Relaxed structures from a DFT study of Al on Si's site next to Ge on Si's site in SiO2 (P3221)

They can include metastable forms, forms that only their symmetry keeps from distorting, and reference structures, such as a clean host or a free molecule. Many lattices were held, and may come from another functional. Learned potentials proposed many of the starting structures, and made any amorphous part.

A supercell with the defect (1 Al, 1 Ge, 96 O and 46 Si atoms, charge -1), relaxed in r2SCAN:
144
Lattice="-12.2981 4.2602 0 -2.4596 -12.7805 0 7.3788 4.2602 10.8321" pbc="T T T"
Si -6.03 -10.514 0.008
Si -8.508 -6.28 0.028
Al -13.44 -6.121 0.022
Si -8.526 2.276 0
O -11.814 -5.977 0.582
O -7.022 -6.019 0.608
O -2.169 -6.015 0.601
O -9.558 -1.798 0.631
O -4.624 -1.773 0.634
O -11.984 2.46 0.628
O -7.046 2.463 0.617
O -4.582 -10.266 0.65
O -2.158 -2.515 1.142
O -4.59 -6.775 1.162
O -12.017 -2.532 1.164
O -7.083 -2.502 1.151
O -9.511 1.729 1.164
O -4.583 1.749 1.163
O -2.111 -10.986 1.324
O -9.423 -6.79 1.254
Si -3.587 -10.775 1.837
Si -10.943 -6.523 1.783
Si -6.052 -6.532 1.795
Si -1.191 -6.546 1.776
Si -8.545 -2.276 1.796
Si -3.615 -2.279 1.795
Si -10.975 1.978 1.794
Si -6.05 1.976 1.787
O -11.499 -7.906 2.428
O -6.596 -7.909 2.435
O -1.735 -7.905 2.444
O -9.043 -3.659 2.45
O -4.135 -3.66 2.446
O -11.492 0.588 2.433
O -6.582 0.593 2.426
O -1.741 0.626 2.434
O -1.101 -5.412 2.935
O 1.377 -1.155 2.95
O -8.478 -1.143 2.949
O -3.641 -9.658 3.03
O -10.883 -5.453 3.016
O -6.001 -5.417 2.968
O -3.556 -1.173 2.971
O -5.999 3.093 2.954
Si -7.532 -8.535 3.596
Si -2.657 -8.529 3.616
Si -9.965 -4.287 3.623
Si -5.075 -4.266 3.616
Si -0.15 -4.284 3.583
Si -7.534 -0.001 3.589
Si -2.634 -0.008 3.605
Si -9.995 4.274 3.573
O -8.481 -7.403 4.242
O -1.066 -3.115 4.214
O 1.36 1.137 4.246
O -8.465 1.154 4.221
O -3.561 -7.363 4.271
O -10.896 -3.138 4.267
O -6.011 -3.116 4.25
O -3.587 1.103 4.283
O -1.662 -0.615 4.75
O -1.697 -9.14 4.772
O -9 -4.876 4.782
O -4.149 -4.876 4.792
O 0.769 -4.904 4.76
O -6.6 -0.613 4.754
O -4.134 3.627 4.759
O -9.073 3.654 4.754
Si -8.519 -6.282 5.406
Si -3.616 -6.254 5.439
Si 1.321 -6.27 5.42
Si -6.07 -1.986 5.411
Si -1.129 -1.998 5.382
Si -3.632 2.245 5.424
Si -8.535 2.277 5.386
Si 1.291 2.255 5.406
O -7.045 -6.094 6.028
O 0.326 -1.762 6.035
O -4.599 -1.74 6.028
O -7.071 2.538 6.009
O -2.148 -6.012 6.063
O -9.528 -1.742 6.069
O -2.174 2.472 6.074
O 2.75 2.494 6.056
O -2.13 -2.506 6.538
O -4.596 -6.785 6.612
O 0.312 -6.774 6.58
O -7.072 -2.469 6.578
O 2.775 -2.496 6.56
O -4.638 1.768 6.594
O 0.293 1.75 6.578
O -7.074 6.023 6.571
Si -6.081 -6.612 7.221
Si -1.145 -6.525 7.223
Si -3.598 -2.3 7.175
Si 1.321 -2.255 7.212
Si -8.521 -2.229 7.248
Si -6.117 1.99 7.199
Si -1.163 1.977 7.235
Si 3.765 2.006 7.215
O -4.092 -3.74 7.704
O -6.69 0.609 7.777
O -4.16 4.756 7.798
O -1.678 -7.909 7.858
O -9.044 -3.634 7.85
O 0.787 -3.632 7.862
O -1.675 0.593 7.886
O 3.256 0.626 7.876
O -6.109 -5.572 8.446
O -1.063 -5.414 8.391
O 3.792 -5.376 8.412
O -3.517 -1.213 8.371
O 1.379 -1.126 8.369
O -6.071 3.081 8.395
O -1.088 3.109 8.391
O 3.836 3.135 8.369
Si 2.329 -8.514 9.018
Si -0.134 -4.262 9.034
Ge -5.158 -4.221 9.016
Si -2.616 -0.056 9.038
Si 2.293 0.027 9.029
Si -7.582 0.071 9.034
Si -5.093 4.208 9.005
Si -0.167 4.273 9.024
O -6.183 -2.963 9.51
O 3.733 -2.989 9.545
O 1.344 1.189 9.626
O -5.996 5.382 9.643
O -1.102 5.434 9.64
O 1.398 -7.373 9.672
O -1.079 -3.131 9.684
O -3.563 1.091 9.661
O 0.807 -4.876 10.194
O -1.673 -0.645 10.211
O 3.188 -0.551 10.247
O -4.157 3.592 10.17
O 5.711 3.62 10.173
O 0.762 3.673 10.207
O -4.104 -4.82 10.284
O -6.676 -0.362 10.255
Si 3.741 -1.971 10.799
Si -3.64 2.21 10.823
Si 6.236 2.239 10.812
Si 1.291 2.278 10.822
